Relaxed structures: amorphous Fe56Co24P13C7

A learned potential made each cell by melting and quenching, and DFT then relaxed it at 0 K.

A cell of the glass, with its volume free (C7Co23Fe55P13), relaxed in r2SCAN:
98
Lattice="10.2926 0 0 0 10.2926 0 0 0 10.2926" pbc="T T T"
Co 5.208 0.79 0.027
Fe 0.008 10.125 0.027
P 6.618 7.104 0.094
C 3.588 10.071 0.088
Co 2.367 1.196 0.191
Fe 2.243 3.815 0.302
Fe 3.641 6.254 0.288
Fe 8.018 0.963 0.374
Fe 8.787 5.874 0.422
Co 2.256 8.691 0.473
Co 8.341 3.499 0.676
Fe 0.069 2.108 0.913
P 6.405 2.465 1.014
Fe 6.194 5.048 0.968
Fe 6.614 9.261 1.007
Co 4.203 2.704 1.29
C 2.206 5.46 1.45
Fe 0.363 4.875 1.703
Co 10.256 7.875 1.679
Fe 4.894 7.634 1.91
Fe 7.717 7.282 2.09
Fe 8.822 9.887 2.116
Fe 3.759 10.142 2.069
Co 1.226 10.189 2.053
Co 3.919 5.106 2.348
C 9.348 6.248 2.267
Fe 2.274 7.172 2.425
Fe 2.124 2.077 2.539
Fe 6.009 0.694 2.562
Fe 8.118 2.024 2.632
Fe 8.262 4.763 2.937
Fe 5.869 3.534 2.995
Fe 10.205 2.987 3.112
C 3.679 3.401 3.076
Fe 6.008 5.972 3.375
Fe 1.87 4.718 3.538
P 0.839 8.699 3.62
Fe 6.588 8.607 3.665
Co 0.052 6.419 3.861
Co 10.289 0.756 4.04
Fe 4.119 1.792 3.996
Fe 8.98 8.517 4.082
P 3.652 6.378 4.205
Fe 4.29 8.512 4.169
Fe 2.416 0.126 4.287
Fe 7.777 0.319 4.32
P 6.416 2.046 4.547
Co 4.171 4.314 4.736
P 9.957 4.43 4.778
Co 7.952 6.477 4.783
Co 1.752 2.779 4.964
Co 8.458 2.756 4.977
Co 2.076 7.715 5.057
Fe 5.316 0.075 5.228
Co 6.738 4.448 5.242
Fe 5.589 6.706 5.615
P 9.231 10.027 5.829
Fe 1.225 5.262 6.13
Fe 7.209 8.726 6.166
P 3.362 9.367 6.165
Fe 9.688 7.62 6.274
Fe 10.166 1.801 6.364
Fe 5.159 2.385 6.404
Fe 2.865 1.296 6.51
Fe 1.072 9.657 6.519
P 3.19 3.681 6.566
Co 3.502 6.17 6.563
Fe 7.395 1.053 6.704
Co 9.237 4.403 6.854
P 7.416 3.302 7.074
Co 7.435 6.397 7.124
P 1.56 7.249 7.083
Co 4.887 8.227 7.233
Fe 5.313 4.545 7.307
Fe 5.118 0.237 7.704
Fe 1.302 3.191 7.7
C 0.476 4.879 7.858
C 8.572 7.935 7.952
Fe 9.022 9.89 8.065
Co 0.979 0.885 8.427
Fe 9.589 6.351 8.43
Fe 2.656 5.055 8.524
Fe 2.936 9.883 8.523
Fe 3.644 2.395 8.649
Fe 6.821 8.427 8.59
Fe 9.122 2.148 8.688
Co 5.293 6.366 8.733
Co 3.006 7.43 8.688
Fe 0.723 8.507 8.71
P 7.01 0.327 8.862
Fe 6.315 2.557 8.944
Fe 7.524 4.781 8.928
C 1.117 2.483 9.522
Fe 10.266 4.181 9.561
P 4.647 4.301 9.618
Fe 4.688 8.585 9.895
Fe 8.742 8.234 10.076
Fe 1.122 6.486 10.256

A cell of the glass, with its volume free (C7Co25Fe57P13), relaxed in r2SCAN:
102
Lattice="10.451 0 0 0 10.451 0 0 0 10.451" pbc="T T T"
P 3.001 5.299 0.126
P 1.024 8.367 0.06
Co 3.008 9.988 0.077
Fe 4.7 3.517 0.255
Co 2.845 2.054 0.644
Co 6.996 2.359 0.605
Co 7.034 5.652 0.63
Fe 7.553 10.447 0.636
Fe 0.801 0.207 0.698
Fe 9.389 1.944 0.935
C 0.934 2.192 0.868
Fe 7.376 7.96 0.9
Fe 5.054 9.068 1.106
Fe 1.224 6.326 1.22
Fe 4.745 6.233 1.333
Co 9.798 8.573 1.44
Fe 0.206 3.888 1.696
Fe 9.331 6.023 1.851
Fe 5.305 1.24 1.957
Fe 8.119 3.922 1.99
Fe 2.421 8.388 1.996
Co 2.573 4.308 2.087
P 9.317 0.167 2.24
Co 3.093 0.219 2.35
Fe 5.684 4.025 2.511
Fe 1.355 1.92 2.69
P 3.598 2.526 2.803
C 4.001 9.115 2.834
Fe 6.871 6.196 2.893
Fe 7.429 1.607 2.97
Fe 7.259 9.508 3.005
P 8.597 7.74 3.163
C 4.808 5.76 3.299
Co 2.891 6.352 3.254
Fe 0.849 10.094 3.38
C 9.433 4.467 3.455
Fe 5.043 7.678 3.497
Fe 9.672 2.539 3.565
Fe 0.538 7.681 3.55
Co 0.661 5.362 3.676
Fe 5.206 10.154 3.879
Fe 5.361 2.494 4.323
Fe 7.651 3.785 4.349
Co 9.187 0.18 4.431
Fe 3.878 4.342 4.411
Fe 1.73 3.404 4.548
Fe 2.884 8.763 4.493
Fe 2.794 0.987 4.592
Fe 8.761 5.979 4.662
C 2.196 5.509 4.766
Fe 6.022 5.351 4.958
Fe 6.876 7.877 5.024
Fe 9.246 8.449 5.274
Fe 0.536 1.512 5.433
P 8.554 1.959 5.533
Fe 3.989 6.635 5.493
Co 7.039 10.413 5.587
P 4.864 0.893 5.738
Fe 9.942 4.102 5.664
Fe 0.917 9.492 5.812
Fe 0.814 6.771 5.912
Fe 4.969 8.926 6.251
Co 6.604 2.333 6.389
Co 3.224 2.479 6.554
Fe 2.397 4.922 6.564
Co 4.91 4.384 6.817
Fe 2.971 10.403 6.75
Fe 9.28 0.074 6.949
Fe 7.618 4.509 6.918
P 2.668 8.153 6.879
P 1.127 3.126 7.111
Fe 6.168 6.68 7.067
Fe 8.922 6.514 7.169
Co 7.636 8.728 7.201
P 10.101 8.376 7.497
Co 0.949 1.053 7.689
Fe 9.152 2.565 7.702
Co 5.236 0.656 7.791
Co 3.79 6.518 7.926
Fe 10.347 4.761 7.994
P 4.529 2.74 8.394
Co 7.514 0.649 8.484
Fe 1.367 6.651 8.531
Co 4.024 9.054 8.597
Co 1.398 9.293 8.578
Fe 6.685 2.885 8.696
Fe 2.769 4.051 8.763
Fe 2.888 1.144 8.916
Fe 5.618 5.12 9.006
Co 7.398 6.952 9.048
Fe 6.303 9.208 9.18
Co 9.789 0.707 9.312
Fe 8.853 9.043 9.367
Fe 0.725 2.812 9.544
C 8.411 2.031 9.601
P 5.218 7.282 9.726
Co 8.62 3.973 9.904
Fe 9.534 6.802 9.9
Fe 5.131 0.861 10.082
P 0.207 4.941 10.176
Co 3.052 7.494 10.198
C 6.676 4.043 10.279

A cell of the glass, with its volume free (C7Co23Fe55P13), relaxed in r2SCAN:
98
Lattice="10.3028 0 0 0 10.3028 0 0 0 10.3028" pbc="T T T"
Fe 4.914 1.927 0.085
Fe 4.645 9.566 0.122
Fe 6.967 6.087 0.179
Co 4.565 4.399 0.277
Co 8.887 8.44 0.335
Fe 6.9 0.242 0.454
C 1.091 5.843 0.527
Co 9.21 0.571 0.886
Fe 6.801 3.246 0.857
Fe 9.47 5.789 0.866
P 6.632 8.228 0.883
Fe 4.458 7.043 1.13
P 2.954 2.929 1.2
Co 2.623 8.854 1.293
Fe 9.336 3.258 1.37
Fe 1.208 4.229 1.552
Co 1.04 1.495 1.841
P 5.655 5.202 1.959
Fe 3.546 0.842 2.184
Fe 1.214 6.875 2.158
Fe 0.166 9.201 2.225
Co 5.947 1.276 2.409
Co 7.782 9.373 2.449
Fe 7.899 4.996 2.527
Fe 3.288 5.262 2.497
Fe 5.297 9.111 2.524
C 1.842 10.186 2.46
C 3.043 7.344 2.576
Fe 4.728 3.257 2.715
Co 6.605 6.999 2.735
Fe 8.965 7.305 2.769
Co 9.095 0.953 3.086
P 7.652 2.655 3.103
P 10.261 5.276 3.231
Co 0.009 2.946 3.534
Co 2.362 2.886 3.596
C 4.729 0.115 3.669
Fe 2.944 9.065 3.742
Fe 4.532 7.049 3.915
Co 0.987 0.422 4.15
Fe 6.003 4.868 4.236
Fe 6.728 0.372 4.415
Fe 2.101 6.711 4.445
Fe 4.231 1.623 4.596
Co 6.935 8.35 4.623
Fe 9.127 9.285 4.601
Fe 8.742 4.263 4.741
Co 6.368 2.693 4.89
Fe 3.685 4.584 4.948
C 2.33 1.543 4.966
Fe 10.008 6.879 4.956
Fe 8.743 1.634 5.263
Fe 1.134 4.618 5.326
P 1.212 8.751 5.309
Fe 7.584 6.258 5.364
Fe 4.863 9.33 5.386
Co 0.653 2.199 5.741
Co 2.676 0.045 6.048
Co 5.008 6.347 6.093
Fe 3.151 7.737 6.31
Fe 2.92 2.72 6.413
C 7.272 1.921 6.573
Fe 10.173 10.193 6.594
Fe 5.315 1.395 6.687
Fe 7.354 3.907 6.693
Fe 7.355 10.234 6.738
P 6.369 7.945 6.768
Co 8.619 7.96 6.855
Fe 9.506 5.188 6.961
Fe 4.964 4.154 7.156
Fe 2.656 5.362 7.249
Fe 0.82 6.984 7.218
P 1.018 3.553 7.517
Fe 9.229 2.315 7.591
C 4.176 2.55 7.814
Co 7.042 6.018 7.765
Fe 4.552 8.847 7.887
Fe 1.307 1.236 8.008
Co 1.921 9.168 8.121
Fe 3.67 0.797 8.293
P 10.04 8.703 8.434
Co 6.812 2.26 8.492
P 5.895 0.241 8.687
Fe 4.758 6.293 8.661
Fe 8.671 0.12 8.78
Fe 8.993 6.693 8.925
Fe 6.905 8.369 8.95
Fe 2.842 3.288 9.066
P 6.18 4.351 9.068
Fe 8.479 4.301 9.234
Fe 0.545 4.902 9.227
P 3.156 7.933 9.484
P 8.434 2.116 9.888
Fe 0.428 2.409 9.856
Co 2.748 5.793 9.911
Fe 0.925 7.558 10.029
Fe 0.716 10 10.143
Co 2.638 0.939 10.291

A cell of the glass, with its volume free (C7Co25Fe57P13), relaxed in r2SCAN:
102
Lattice="10.4773 0 0 0 10.4773 0 0 0 10.4773" pbc="T T T"
Co 5.078 8.11 0.002
Fe 1.521 1.203 0.222
Co 9.327 0.383 0.512
Co 7.004 10.049 0.505
C 9.337 6.271 0.694
Co 4.093 4.174 0.888
Fe 9.04 8.462 1.009
Fe 7.65 2.073 1.096
Fe 3.7 1.651 1.234
Fe 1.502 3.387 1.29
Fe 2.377 5.588 1.434
Co 2.876 7.957 1.355
Fe 0.409 7.037 1.537
P 6.686 8.189 1.571
P 2.692 10.115 1.74
P 5.762 0.914 1.757
Fe 6.667 4.335 1.773
Co 7.828 6.382 1.772
Fe 9.581 4.572 2.048
Fe 5.021 6.405 1.966
Fe 0.387 9.897 2.107
Co 4.892 9.393 2.187
Co 9.912 1.973 2.266
C 4.931 4.317 2.563
Fe 8.589 10.239 2.734
Fe 1.845 1.359 2.935
C 0.694 3.149 3.103
P 8.034 3.054 3.129
Fe 3.408 3.376 3.216
P 1.961 7.018 3.286
Fe 5.795 2.574 3.367
Fe 0.993 5.052 3.49
Fe 10.111 7.558 3.827
Fe 6.581 7.669 3.77
Fe 7.886 5.312 3.897
Fe 1.887 9.258 3.871
C 10.161 9.463 3.909
Fe 6.465 10.437 3.875
C 5.217 9.069 4.042
Fe 3.913 7.706 4.091
Fe 5.292 5.161 4.248
Co 10.474 0.76 4.421
Fe 3.97 0.132 4.467
C 2.907 1.773 4.455
Co 9.651 3.449 4.52
Fe 8.144 1.454 4.825
Fe 1.514 2.952 4.794
Fe 3.034 5.168 4.994
Fe 8.533 9.401 5.066
P 8.333 7.166 5.205
P 5.826 1.381 5.442
Co 1.468 6.998 5.521
Fe 4.057 2.715 5.644
Fe 6.848 3.553 5.573
P 0.827 4.835 5.79
Fe 0.546 9.242 5.817
Fe 5.556 8.795 6.029
Fe 2.089 0.854 6.061
P 0.006 2.116 6.12
Fe 6.632 6.105 6.085
P 4.394 6.782 6.067
Fe 8.945 5.067 6.199
Fe 2.94 8.866 6.212
Fe 7.206 0.216 6.791
Fe 4.846 4.639 6.83
Co 9.714 7.592 6.873
Co 8.538 2.603 6.996
Fe 9.643 0.207 7.065
Co 2.431 3.752 7.116
Fe 4.35 0.237 7.249
Co 7.564 8.396 7.255
Co 5.868 2.158 7.633
Co 2.95 6.116 7.639
Co 0.5 5.63 7.798
Co 1.247 8.038 7.864
Co 6.983 4.248 8.02
Fe 8.154 6.237 8.132
Co 0.564 2.385 8.165
Fe 5.591 6.973 8.16
Fe 1.861 10.29 8.195
P 9.471 4.086 8.435
Co 3.656 8.445 8.446
Fe 3.148 1.875 8.616
Fe 6.019 9.632 8.727
Fe 4.488 3.791 9.009
Fe 8.762 9.438 8.998
Fe 7.836 1.364 9.081
P 10.385 0.625 9.163
Fe 2.153 4.306 9.401
Fe 9.878 7.235 9.488
Fe 1.738 6.874 9.809
Co 5.466 1.281 9.855
Fe 3.885 6.189 9.916
Fe 7.344 7.639 9.852
P 6.509 3.293 9.981
Fe 3.729 10.132 10.069
Fe 6.094 5.577 10.151
Fe 8.324 4.843 10.293
Co 0.239 5.073 10.325
Fe 1.023 9.206 10.297
Co 9.95 2.753 10.406
C 2.98 2.864 10.396
